Relaxed structures from a DFT study of acetylacetone (enol) adsorbed on fluorinated rutile TiO2(110), with 5.2 terminal F and 5.2 bridging F per nm²

They can include metastable forms and reference structures, such as a clean host or a free molecule. Learned potentials proposed many of the starting structures, and made any amorphous part.

A slab (C5F12H20O74Ti36), relaxed in r2SCAN+rVV10 with the first 54 atoms held:
147
Lattice="10.9719 0 0 3.3121 10.4601 0 0 0 32" pbc="T T F"
H 0.694 0.504 5
H 3.074 2.247 5
H 5.455 3.991 5
H 7.835 5.734 5
H 10.216 7.477 5
H 12.597 9.221 5
H 6.2 1.511 5.433
O 2.484 1.582 5.391
O 4.865 3.325 5.391
H 8.581 3.255 5.433
H 10.962 4.998 5.433
O 7.245 5.068 5.391
H 2.371 6.741 5.433
O 9.626 6.812 5.391
H 4.751 8.485 5.433
O 12.007 8.555 5.391
H 7.132 10.228 5.433
O 3.415 10.299 5.391
O 6.676 0.872 6.001
O 9.057 2.615 6.001
O 11.438 4.358 6.001
O 2.846 6.102 6.001
O 5.227 7.845 6.001
O 7.608 9.588 6.001
Ti 0 0 7.27
Ti 5.486 0 7.27
O 9.032 0.152 7.27
O 4.321 1.591 7.27
Ti 2.381 1.743 7.27
Ti 7.867 1.743 7.27
O 11.413 1.895 7.27
O 6.701 3.335 7.27
Ti 4.761 3.487 7.27
Ti 10.247 3.487 7.27
O 2.821 3.639 7.27
O 9.082 5.078 7.27
Ti 1.656 5.23 7.27
Ti 7.142 5.23 7.27
O 5.202 5.382 7.27
O 11.463 6.821 7.27
Ti 4.037 6.973 7.27
Ti 9.523 6.973 7.27
O 7.583 7.125 7.27
O 2.871 8.565 7.27
Ti 6.417 8.717 7.27
Ti 11.903 8.717 7.27
O 9.963 8.869 7.27
O 5.252 10.308 7.27
O 6.676 0.872 8.538
O 9.057 2.615 8.538
O 11.438 4.358 8.538
O 2.846 6.102 8.538
O 5.227 7.845 8.538
O 7.608 9.588 8.538
O 2.405 1.735 9.283
O 4.785 3.478 9.283
O 7.166 5.222 9.282
O 9.546 6.964 9.284
O 11.927 8.709 9.283
O 3.337 10.452 9.284
O 8.619 0.722 10.531
Ti 6.679 0.853 10.494
O 4.76 0.998 10.545
O 10.999 2.466 10.532
Ti 9.058 2.597 10.492
O 7.14 2.741 10.543
O 2.409 4.21 10.53
Ti 11.441 4.34 10.492
O 9.521 4.484 10.545
O 4.79 5.953 10.531
Ti 2.848 6.085 10.493
O 11.902 6.228 10.543
O 7.17 7.696 10.532
Ti 5.23 7.827 10.494
O 3.312 7.972 10.544
O 9.551 9.44 10.532
Ti 7.61 9.572 10.494
O 5.692 9.716 10.545
Ti 1.154 0.823 10.574
Ti 3.538 2.568 10.57
Ti 5.92 4.313 10.571
Ti 8.304 6.058 10.57
Ti 10.681 7.799 10.58
Ti 13.058 9.539 10.575
O 2.397 1.736 11.826
O 4.778 3.478 11.825
O 7.158 5.22 11.823
O 9.537 6.966 11.824
O 11.921 8.705 11.827
O 3.328 10.452 11.826
O 6.696 0.853 12.523
O 9.072 2.593 12.519
O 11.46 4.343 12.516
O 2.865 6.087 12.519
O 5.245 7.831 12.522
O 7.628 9.571 12.523
Ti 7.93 1.661 13.713
Ti 10.311 3.404 13.696
Ti 1.722 5.15 13.71
Ti 4.1 6.897 13.707
Ti 6.486 8.631 13.713
Ti 8.864 10.377 13.711
O 9.029 0.162 13.785
O 4.357 1.55 13.802
O 11.413 1.908 13.774
O 6.739 3.292 13.797
O 2.824 3.654 13.78
O 9.122 5.037 13.798
O 5.202 5.394 13.784
O 11.499 6.779 13.81
O 7.578 7.135 13.774
O 2.911 8.526 13.808
O 9.967 8.883 13.783
O 5.29 10.269 13.808
Ti 2.438 1.671 13.893
Ti 4.815 3.419 13.894
Ti 7.199 5.157 13.887
Ti 9.582 6.901 13.912
Ti 11.959 8.648 13.916
Ti 3.369 10.392 13.904
F 6.694 0.857 15.024
F 9.08 2.6 15.019
F 11.456 4.332 15.007
F 2.867 6.085 15.012
F 5.25 7.823 15.024
F 7.628 9.569 15.023
F 7.149 5.242 15.65
F 10.964 0.042 15.659
F 2.37 1.779 15.656
F 4.768 3.497 15.657
F 9.483 7.012 15.655
F 11.904 8.731 15.668
H 5.359 5.988 17.18
H 11.597 2.693 17.289
H 10.209 3.806 17.523
O 11.634 5.868 17.612
H 12.88 6.718 17.672
C 12.117 4.723 17.773
O 2.927 6.843 17.774
C 11.207 3.535 17.863
C 2.559 4.533 17.896
C 3.402 5.628 17.902
H 2.972 3.539 17.988
C 4.874 5.543 18.051
H 5.21 4.515 18.152
H 11.146 3.211 18.906
H 5.186 6.127 18.92

A slab (C5F12H20O74Ti36), relaxed in r2SCAN+rVV10 with the first 54 atoms held:
147
Lattice="10.9719 0 0 3.3121 10.4601 0 0 0 32" pbc="T T F"
H 0.694 0.504 5
H 3.074 2.247 5
H 5.455 3.991 5
H 7.835 5.734 5
H 10.216 7.477 5
H 12.597 9.221 5
H 6.2 1.511 5.433
O 2.484 1.582 5.391
O 4.865 3.325 5.391
H 8.581 3.255 5.433
H 10.962 4.998 5.433
O 7.245 5.068 5.391
H 2.371 6.741 5.433
O 9.626 6.812 5.391
H 4.751 8.485 5.433
O 12.007 8.555 5.391
H 7.132 10.228 5.433
O 3.415 10.299 5.391
O 6.676 0.872 6.001
O 9.057 2.615 6.001
O 11.438 4.358 6.001
O 2.846 6.102 6.001
O 5.227 7.845 6.001
O 7.608 9.588 6.001
Ti 0 0 7.27
Ti 5.486 0 7.27
O 9.032 0.152 7.27
O 4.321 1.591 7.27
Ti 2.381 1.743 7.27
Ti 7.867 1.743 7.27
O 11.413 1.895 7.27
O 6.701 3.335 7.27
Ti 4.761 3.487 7.27
Ti 10.247 3.487 7.27
O 2.821 3.639 7.27
O 9.082 5.078 7.27
Ti 1.656 5.23 7.27
Ti 7.142 5.23 7.27
O 5.202 5.382 7.27
O 11.463 6.821 7.27
Ti 4.037 6.973 7.27
Ti 9.523 6.973 7.27
O 7.583 7.125 7.27
O 2.871 8.565 7.27
Ti 6.417 8.717 7.27
Ti 11.903 8.717 7.27
O 9.963 8.869 7.27
O 5.252 10.308 7.27
O 6.676 0.872 8.538
O 9.057 2.615 8.538
O 11.438 4.358 8.538
O 2.846 6.102 8.538
O 5.227 7.845 8.538
O 7.608 9.588 8.538
O 2.405 1.734 9.283
O 4.785 3.477 9.284
O 7.166 5.22 9.284
O 9.547 6.965 9.282
O 11.929 8.708 9.281
O 3.336 10.451 9.283
O 8.62 0.723 10.53
Ti 6.68 0.853 10.492
O 4.761 0.998 10.545
O 11.001 2.466 10.531
Ti 9.059 2.598 10.494
O 7.142 2.742 10.545
O 2.409 4.209 10.531
Ti 11.442 4.339 10.493
O 9.522 4.484 10.546
O 4.789 5.952 10.53
Ti 2.848 6.085 10.493
O 11.903 6.228 10.546
O 7.17 7.695 10.529
Ti 5.231 7.825 10.493
O 3.311 7.971 10.546
O 9.552 9.439 10.531
Ti 7.61 9.57 10.491
O 5.691 9.714 10.545
Ti 1.16 0.826 10.574
Ti 3.543 2.57 10.571
Ti 5.921 4.313 10.577
Ti 8.299 6.054 10.577
Ti 10.676 7.794 10.575
Ti 13.061 9.541 10.565
O 2.397 1.734 11.825
O 4.777 3.478 11.826
O 7.156 5.223 11.827
O 9.539 6.963 11.823
O 11.92 8.71 11.824
O 3.329 10.452 11.825
O 6.7 0.856 12.519
O 9.078 2.597 12.523
O 11.459 4.34 12.523
O 2.869 6.08 12.523
O 5.25 7.822 12.52
O 7.628 9.567 12.515
Ti 7.935 1.661 13.713
Ti 10.312 3.408 13.711
Ti 1.72 5.151 13.712
Ti 4.105 6.888 13.711
Ti 6.484 8.634 13.708
Ti 8.865 10.38 13.698
O 9.032 0.165 13.776
O 4.359 1.548 13.794
O 11.416 1.909 13.783
O 6.742 3.293 13.804
O 2.822 3.649 13.789
O 9.12 5.034 13.803
O 5.201 5.39 13.789
O 11.506 6.78 13.794
O 7.587 7.138 13.79
O 2.911 8.523 13.804
O 9.96 8.877 13.778
O 5.29 10.265 13.798
Ti 2.438 1.675 13.894
Ti 4.819 3.415 13.905
Ti 7.201 5.158 13.913
Ti 9.577 6.907 13.915
Ti 11.961 8.645 13.886
Ti 3.371 10.39 13.891
F 6.694 0.85 15.02
F 9.079 2.594 15.024
F 11.457 4.343 15.023
F 2.865 6.089 15.025
F 5.247 7.831 15.012
F 7.627 9.581 15.007
F 11.89 8.743 15.647
F 10.961 0.025 15.653
F 2.387 1.74 15.659
F 4.763 3.478 15.662
F 7.137 5.247 15.665
F 9.555 6.97 15.663
H 2.735 7.905 17.155
H 4.129 0.792 17.282
H 8.837 10.149 17.524
H 6.183 7.22 17.709
O 7.425 8.076 17.655
O 5.163 7.092 17.797
C 6.934 9.221 17.779
C 4.68 8.307 17.889
C 5.516 9.407 17.871
H 5.096 10.4 17.933
C 7.836 10.415 17.86
C 3.205 8.387 18.014
H 13.833 9.416 18.073
H 4.583 0.285 18.901
H 2.885 7.835 18.901

A slab (C5F12H20O74Ti36), relaxed in r2SCAN+rVV10 with the first 54 atoms held:
147
Lattice="10.9719 0 0 3.3121 10.4601 0 0 0 32" pbc="T T F"
H 0.694 0.504 5
H 3.074 2.247 5
H 5.455 3.991 5
H 7.835 5.734 5
H 10.216 7.477 5
H 12.597 9.221 5
H 6.2 1.511 5.433
O 2.484 1.582 5.391
O 4.865 3.325 5.391
H 8.581 3.255 5.433
H 10.962 4.998 5.433
O 7.245 5.068 5.391
H 2.371 6.741 5.433
O 9.626 6.812 5.391
H 4.751 8.485 5.433
O 12.007 8.555 5.391
H 7.132 10.228 5.433
O 3.415 10.299 5.391
O 6.676 0.872 6.001
O 9.057 2.615 6.001
O 11.438 4.358 6.001
O 2.846 6.102 6.001
O 5.227 7.845 6.001
O 7.608 9.588 6.001
Ti 0 0 7.27
Ti 5.486 0 7.27
O 9.032 0.152 7.27
O 4.321 1.591 7.27
Ti 2.381 1.743 7.27
Ti 7.867 1.743 7.27
O 11.413 1.895 7.27
O 6.701 3.335 7.27
Ti 4.761 3.487 7.27
Ti 10.247 3.487 7.27
O 2.821 3.639 7.27
O 9.082 5.078 7.27
Ti 1.656 5.23 7.27
Ti 7.142 5.23 7.27
O 5.202 5.382 7.27
O 11.463 6.821 7.27
Ti 4.037 6.973 7.27
Ti 9.523 6.973 7.27
O 7.583 7.125 7.27
O 2.871 8.565 7.27
Ti 6.417 8.717 7.27
Ti 11.903 8.717 7.27
O 9.963 8.869 7.27
O 5.252 10.308 7.27
O 6.676 0.872 8.538
O 9.057 2.615 8.538
O 11.438 4.358 8.538
O 2.846 6.102 8.538
O 5.227 7.845 8.538
O 7.608 9.588 8.538
O 2.405 1.736 9.283
O 4.786 3.479 9.283
O 7.166 5.222 9.283
O 9.546 6.965 9.283
O 11.927 8.708 9.282
O 3.335 10.451 9.284
O 8.619 0.723 10.532
Ti 6.679 0.853 10.493
O 4.761 0.999 10.544
O 11 2.466 10.532
Ti 9.058 2.598 10.494
O 7.141 2.742 10.546
O 2.408 4.209 10.531
Ti 11.44 4.339 10.494
O 9.521 4.485 10.545
O 4.789 5.952 10.531
Ti 2.847 6.083 10.492
O 11.902 6.228 10.543
O 7.171 7.696 10.53
Ti 5.23 7.827 10.492
O 3.31 7.971 10.545
O 9.551 9.44 10.531
Ti 7.609 9.571 10.493
O 5.691 9.715 10.543
Ti 1.158 0.826 10.58
Ti 3.536 2.566 10.576
Ti 5.915 4.31 10.573
Ti 8.299 6.055 10.571
Ti 10.681 7.799 10.571
Ti 13.066 9.545 10.57
O 2.398 1.732 11.827
O 4.777 3.478 11.826
O 7.159 5.223 11.827
O 9.54 6.965 11.825
O 11.92 8.707 11.823
O 3.327 10.453 11.824
O 6.694 0.857 12.522
O 9.077 2.598 12.523
O 11.457 4.34 12.523
O 2.862 6.08 12.519
O 5.249 7.83 12.516
O 7.626 9.574 12.519
Ti 7.936 1.657 13.713
Ti 10.313 3.403 13.711
Ti 1.72 5.147 13.713
Ti 4.101 6.891 13.696
Ti 6.483 8.636 13.71
Ti 8.861 10.383 13.707
O 9.027 0.162 13.773
O 4.36 1.552 13.808
O 11.416 1.909 13.783
O 6.739 3.295 13.808
O 2.819 3.649 13.785
O 9.119 5.037 13.802
O 5.202 5.395 13.773
O 11.501 6.779 13.797
O 7.585 7.141 13.78
O 2.912 8.523 13.797
O 9.963 8.881 13.784
O 5.289 10.266 13.81
Ti 2.437 1.674 13.916
Ti 4.818 3.418 13.904
Ti 7.199 5.158 13.893
Ti 9.576 6.905 13.894
Ti 11.96 8.643 13.886
Ti 3.372 10.387 13.912
F 6.699 0.849 15.024
F 9.078 2.595 15.023
F 11.455 4.344 15.024
F 2.87 6.087 15.019
F 5.245 7.818 15.007
F 7.628 9.571 15.012
F 11.912 8.728 15.649
F 10.932 0.037 15.655
F 2.382 1.757 15.669
F 4.754 3.528 15.659
F 7.132 5.266 15.656
F 9.531 6.985 15.657
H 10.155 9.493 17.192
H 5.413 6.195 17.297
H 4.027 7.311 17.525
O 5.456 9.371 17.595
H 6.702 10.22 17.655
C 5.937 8.227 17.769
O 7.721 10.345 17.762
C 5.024 7.042 17.866
C 7.35 8.036 17.901
C 8.194 9.13 17.902
H 7.76 7.042 18.003
C 9.665 9.044 18.059
H 10 8.016 18.159
H 4.963 6.723 18.911
H 9.972 9.625 18.931

A slab (C5F12H20O74Ti36), relaxed in r2SCAN+rVV10 with the first 54 atoms held:
147
Lattice="10.9719 0 0 3.3121 10.4601 0 0 0 32" pbc="T T F"
H 0.694 0.504 5
H 3.074 2.247 5
H 5.455 3.991 5
H 7.835 5.734 5
H 10.216 7.477 5
H 12.597 9.221 5
H 6.2 1.511 5.433
O 2.484 1.582 5.391
O 4.865 3.325 5.391
H 8.581 3.255 5.433
H 10.962 4.998 5.433
O 7.245 5.068 5.391
H 2.371 6.741 5.433
O 9.626 6.812 5.391
H 4.751 8.485 5.433
O 12.007 8.555 5.391
H 7.132 10.228 5.433
O 3.415 10.299 5.391
O 6.676 0.872 6.001
O 9.057 2.615 6.001
O 11.438 4.358 6.001
O 2.846 6.102 6.001
O 5.227 7.845 6.001
O 7.608 9.588 6.001
Ti 0 0 7.27
Ti 5.486 0 7.27
O 9.032 0.152 7.27
O 4.321 1.591 7.27
Ti 2.381 1.743 7.27
Ti 7.867 1.743 7.27
O 11.413 1.895 7.27
O 6.701 3.335 7.27
Ti 4.761 3.487 7.27
Ti 10.247 3.487 7.27
O 2.821 3.639 7.27
O 9.082 5.078 7.27
Ti 1.656 5.23 7.27
Ti 7.142 5.23 7.27
O 5.202 5.382 7.27
O 11.463 6.821 7.27
Ti 4.037 6.973 7.27
Ti 9.523 6.973 7.27
O 7.583 7.125 7.27
O 2.871 8.565 7.27
Ti 6.417 8.717 7.27
Ti 11.903 8.717 7.27
O 9.963 8.869 7.27
O 5.252 10.308 7.27
O 6.676 0.872 8.538
O 9.057 2.615 8.538
O 11.438 4.358 8.538
O 2.846 6.102 8.538
O 5.227 7.845 8.538
O 7.608 9.588 8.538
O 2.405 1.735 9.283
O 4.786 3.478 9.282
O 7.166 5.221 9.283
O 9.547 6.965 9.283
O 11.926 8.707 9.284
O 3.336 10.451 9.284
O 8.618 0.723 10.53
Ti 6.679 0.854 10.493
O 4.76 0.999 10.545
O 10.999 2.466 10.53
Ti 9.061 2.596 10.493
O 7.14 2.742 10.545
O 2.409 4.21 10.532
Ti 11.44 4.34 10.492
O 9.521 4.485 10.543
O 4.79 5.954 10.53
Ti 2.851 6.083 10.491
O 11.902 6.229 10.545
O 7.17 7.697 10.532
Ti 5.23 7.827 10.494
O 3.311 7.973 10.544
O 9.55 9.439 10.532
Ti 7.612 9.569 10.493
O 5.691 9.715 10.546
Ti 1.156 0.824 10.577
Ti 3.534 2.566 10.575
Ti 5.918 4.312 10.567
Ti 8.301 6.056 10.574
Ti 10.684 7.801 10.57
Ti 13.063 9.544 10.578
O 2.394 1.737 11.824
O 4.775 3.484 11.824
O 7.155 5.226 11.825
O 9.536 6.968 11.826
O 11.917 8.712 11.826
O 3.323 10.457 11.827
O 6.695 0.856 12.522
O 9.075 2.599 12.519
O 11.452 4.343 12.516
O 2.867 6.093 12.519
O 5.243 7.833 12.523
O 7.624 9.576 12.523
Ti 5.449 0.059 13.712
Ti 7.836 1.793 13.707
Ti 10.213 3.541 13.711
Ti 12.596 5.285 13.696
Ti 4.005 7.029 13.713
Ti 6.384 8.773 13.71
O 9.027 0.167 13.814
O 4.36 1.557 13.768
O 11.41 1.913 13.816
O 6.737 3.299 13.778
O 2.816 3.656 13.804
O 9.115 5.039 13.775
O 5.199 5.4 13.803
O 11.498 6.784 13.768
O 7.581 7.142 13.806
O 2.909 8.53 13.78
O 9.96 8.884 13.813
O 5.284 10.27 13.777
Ti 10.948 0.043 13.916
Ti 2.353 1.789 13.912
Ti 4.736 3.533 13.888
Ti 7.119 5.272 13.893
Ti 9.497 7.019 13.892
Ti 11.878 8.758 13.904
F 6.685 0.872 15.024
F 9.067 2.61 15.013
F 11.451 4.362 15.007
F 2.855 6.094 15.019
F 5.241 7.837 15.023
F 7.619 9.585 15.022
F 4.797 3.444 15.65
F 2.458 1.675 15.656
F 7.176 5.192 15.656
F 9.571 6.911 15.655
F 11.951 8.645 15.659
F 3.352 10.415 15.668
H 6.603 2.712 17.18
H 11.313 6.04 17.275
H 1.736 4.939 17.526
O 11.296 2.87 17.633
H 10.058 2.012 17.695
O 9.039 1.88 17.793
C 10.805 4.012 17.779
C 8.554 3.093 17.908
C 9.389 4.194 17.895
C 11.707 5.207 17.859
C 7.081 3.168 18.05
H 8.969 5.186 17.975
H 6.736 4.194 18.142
H 6.77 2.587 18.921
H 11.762 5.543 18.898

A slab (C5F12H20O74Ti36), relaxed in r2SCAN+rVV10 with the first 54 atoms held:
147
Lattice="10.9719 0 0 3.3121 10.4601 0 0 0 32" pbc="T T F"
H 0.694 0.504 5
H 3.074 2.247 5
H 5.455 3.991 5
H 7.835 5.734 5
H 10.216 7.477 5
H 12.597 9.221 5
H 6.2 1.511 5.433
O 2.484 1.582 5.391
O 4.865 3.325 5.391
H 8.581 3.255 5.433
H 10.962 4.998 5.433
O 7.245 5.068 5.391
H 2.371 6.741 5.433
O 9.626 6.812 5.391
H 4.751 8.485 5.433
O 12.007 8.555 5.391
H 7.132 10.228 5.433
O 3.415 10.299 5.391
O 6.676 0.872 6.001
O 9.057 2.615 6.001
O 11.438 4.358 6.001
O 2.846 6.102 6.001
O 5.227 7.845 6.001
O 7.608 9.588 6.001
Ti 0 0 7.27
Ti 5.486 0 7.27
O 9.032 0.152 7.27
O 4.321 1.591 7.27
Ti 2.381 1.743 7.27
Ti 7.867 1.743 7.27
O 11.413 1.895 7.27
O 6.701 3.335 7.27
Ti 4.761 3.487 7.27
Ti 10.247 3.487 7.27
O 2.821 3.639 7.27
O 9.082 5.078 7.27
Ti 1.656 5.23 7.27
Ti 7.142 5.23 7.27
O 5.202 5.382 7.27
O 11.463 6.821 7.27
Ti 4.037 6.973 7.27
Ti 9.523 6.973 7.27
O 7.583 7.125 7.27
O 2.871 8.565 7.27
Ti 6.417 8.717 7.27
Ti 11.903 8.717 7.27
O 9.963 8.869 7.27
O 5.252 10.308 7.27
O 6.676 0.872 8.538
O 9.057 2.615 8.538
O 11.438 4.358 8.538
O 2.846 6.102 8.538
O 5.227 7.845 8.538
O 7.608 9.588 8.538
O 2.404 1.735 9.287
O 4.781 3.476 9.289
O 7.166 5.222 9.286
O 9.545 6.964 9.288
O 11.928 8.709 9.287
O 3.336 10.452 9.286
O 8.621 0.724 10.532
Ti 6.685 0.854 10.487
O 4.76 1 10.546
O 11.001 2.467 10.534
Ti 9.061 2.602 10.489
O 7.14 2.744 10.543
O 2.409 4.209 10.533
Ti 11.446 4.34 10.489
O 9.521 4.487 10.546
O 4.789 5.953 10.533
Ti 2.85 6.088 10.488
O 11.901 6.23 10.544
O 7.17 7.697 10.533
Ti 5.235 7.827 10.49
O 3.311 7.973 10.546
O 9.551 9.44 10.533
Ti 7.612 9.574 10.489
O 5.691 9.717 10.544
Ti 1.159 0.826 10.563
Ti 3.558 2.582 10.552
Ti 5.929 4.321 10.595
Ti 8.307 6.061 10.56
Ti 10.683 7.802 10.584
Ti 13.059 9.542 10.572
O 2.396 1.738 11.831
O 4.774 3.482 11.827
O 7.154 5.224 11.827
O 9.536 6.97 11.828
O 11.917 8.712 11.827
O 3.329 10.456 11.827
O 6.698 0.863 12.519
O 9.069 2.606 12.522
O 11.455 4.352 12.523
O 2.859 6.089 12.522
O 5.245 7.834 12.523
O 7.621 9.576 12.52
Ti 5.456 0.053 13.698
Ti 7.838 1.794 13.713
Ti 10.212 3.546 13.704
Ti 12.593 5.29 13.715
Ti 4.008 7.021 13.703
Ti 6.383 8.776 13.718
O 9.031 0.17 13.809
O 4.356 1.558 13.775
Ti 2.351 1.804 13.834
O 11.409 1.914 13.793
O 6.734 3.298 13.782
O 2.818 3.656 13.807
O 9.116 5.046 13.776
O 5.197 5.397 13.809
O 11.498 6.789 13.784
O 7.577 7.142 13.814
O 2.906 8.531 13.778
O 9.963 8.888 13.804
O 5.289 10.272 13.779
Ti 10.949 0.039 13.883
Ti 4.746 3.522 13.914
Ti 7.119 5.273 13.901
Ti 9.494 7.023 13.901
Ti 11.884 8.758 13.91
F 6.687 0.865 15.02
F 9.074 2.611 15.022
F 11.448 4.35 15.022
F 2.859 6.097 15.022
F 5.233 7.835 15.022
F 7.635 9.584 15.014
F 2.408 1.689 15.639
F 4.795 3.441 15.668
F 7.184 5.178 15.658
F 9.563 6.934 15.659
F 11.945 8.681 15.665
F 3.366 10.427 15.652
H 2.474 0.338 16.771
H 6.732 7.506 16.997
O 5.994 9.971 17.24
H 7.94 8.457 17.84
H 0.347 0.667 17.934
C 7.306 7.573 17.921
H 7.905 6.676 18.046
C 5.333 9.908 18.398
C 1.121 0.594 18.702
H 1.691 1.527 18.682
C 6.36 7.708 19.09
C 5.493 8.858 19.247
H 0.651 0.487 19.676
O 6.324 6.812 19.929
H 4.901 8.856 20.151

A slab (C5F12H20O74Ti36), relaxed in r2SCAN+rVV10 with the first 54 atoms held:
147
Lattice="10.9719 0 0 3.3121 10.4601 0 0 0 32" pbc="T T F"
H 0.694 0.504 5
H 3.074 2.247 5
H 5.455 3.991 5
H 7.835 5.734 5
H 10.216 7.477 5
H 12.597 9.221 5
H 6.2 1.511 5.433
O 2.484 1.582 5.391
O 4.865 3.325 5.391
H 8.581 3.255 5.433
H 10.962 4.998 5.433
O 7.245 5.068 5.391
H 2.371 6.741 5.433
O 9.626 6.812 5.391
H 4.751 8.485 5.433
O 12.007 8.555 5.391
H 7.132 10.228 5.433
O 3.415 10.299 5.391
O 6.676 0.872 6.001
O 9.057 2.615 6.001
O 11.438 4.358 6.001
O 2.846 6.102 6.001
O 5.227 7.845 6.001
O 7.608 9.588 6.001
Ti 0 0 7.27
Ti 5.486 0 7.27
O 9.032 0.152 7.27
O 4.321 1.591 7.27
Ti 2.381 1.743 7.27
Ti 7.867 1.743 7.27
O 11.413 1.895 7.27
O 6.701 3.335 7.27
Ti 4.761 3.487 7.27
Ti 10.247 3.487 7.27
O 2.821 3.639 7.27
O 9.082 5.078 7.27
Ti 1.656 5.23 7.27
Ti 7.142 5.23 7.27
O 5.202 5.382 7.27
O 11.463 6.821 7.27
Ti 4.037 6.973 7.27
Ti 9.523 6.973 7.27
O 7.583 7.125 7.27
O 2.871 8.565 7.27
Ti 6.417 8.717 7.27
Ti 11.903 8.717 7.27
O 9.963 8.869 7.27
O 5.252 10.308 7.27
O 6.676 0.872 8.538
O 9.057 2.615 8.538
O 11.438 4.358 8.538
O 2.846 6.102 8.538
O 5.227 7.845 8.538
O 7.608 9.588 8.538
O 2.403 1.735 9.289
O 4.78 3.476 9.291
O 7.165 5.223 9.289
O 9.544 6.964 9.29
O 11.927 8.709 9.289
O 3.336 10.452 9.288
O 8.621 0.724 10.533
Ti 6.685 0.854 10.484
O 4.76 1.001 10.546
O 11.001 2.467 10.535
Ti 3.562 2.586 10.549
Ti 9.061 2.603 10.485
O 7.14 2.744 10.544
O 2.408 4.21 10.534
Ti 11.446 4.34 10.485
O 9.521 4.487 10.547
O 4.789 5.953 10.534
Ti 2.85 6.089 10.484
O 11.901 6.231 10.545
O 7.17 7.697 10.534
Ti 5.235 7.827 10.485
O 3.31 7.974 10.546
O 9.551 9.441 10.534
Ti 7.612 9.575 10.485
O 5.691 9.718 10.544
Ti 1.16 0.828 10.562
Ti 5.933 4.324 10.598
Ti 8.31 6.064 10.558
Ti 10.686 7.804 10.585
Ti 13.061 9.543 10.572
O 2.396 1.739 11.833
O 4.774 3.483 11.829
O 7.154 5.224 11.829
O 9.536 6.971 11.83
O 11.917 8.712 11.83
O 3.329 10.456 11.829
O 6.698 0.864 12.52
O 9.068 2.607 12.523
O 11.454 4.353 12.524
O 2.858 6.09 12.523
O 5.243 7.833 12.522
O 7.622 9.577 12.519
Ti 5.457 0.054 13.698
Ti 7.839 1.793 13.712
Ti 10.212 3.545 13.703
Ti 12.592 5.289 13.714
Ti 4.008 7.019 13.702
Ti 6.384 8.774 13.709
O 9.031 0.171 13.81
O 4.356 1.559 13.777
Ti 2.35 1.804 13.825
O 11.408 1.914 13.794
O 6.733 3.299 13.786
O 2.818 3.656 13.808
O 9.115 5.047 13.78
O 5.197 5.398 13.81
O 11.496 6.79 13.788
O 7.576 7.143 13.81
O 2.905 8.531 13.78
O 9.963 8.889 13.804
O 5.289 10.273 13.778
Ti 10.95 0.037 13.881
Ti 4.746 3.521 13.914
Ti 7.119 5.273 13.9
Ti 9.493 7.023 13.9
Ti 11.884 8.758 13.91
F 6.687 0.865 15.021
F 9.074 2.611 15.024
F 11.448 4.35 15.024
F 2.859 6.097 15.023
F 5.235 7.838 15.023
F 7.633 9.583 15.014
F 2.409 1.688 15.638
F 4.793 3.443 15.67
F 7.18 5.188 15.66
F 9.553 6.941 15.661
F 11.943 8.683 15.667
F 3.368 10.426 15.653
H 2.495 0.358 16.739
H 6.635 7.506 17.027
O 6.01 10.005 17.239
H 7.899 8.442 17.807
H 0.371 0.736 17.884
C 7.241 7.581 17.931
H 7.817 6.671 18.066
C 5.341 9.974 18.388
H 1.713 1.599 18.63
C 1.135 0.672 18.663
C 6.334 7.786 19.12
C 5.482 8.939 19.26
H 0.654 0.586 19.633
O 6.336 6.925 20.002
H 4.9 8.97 20.17
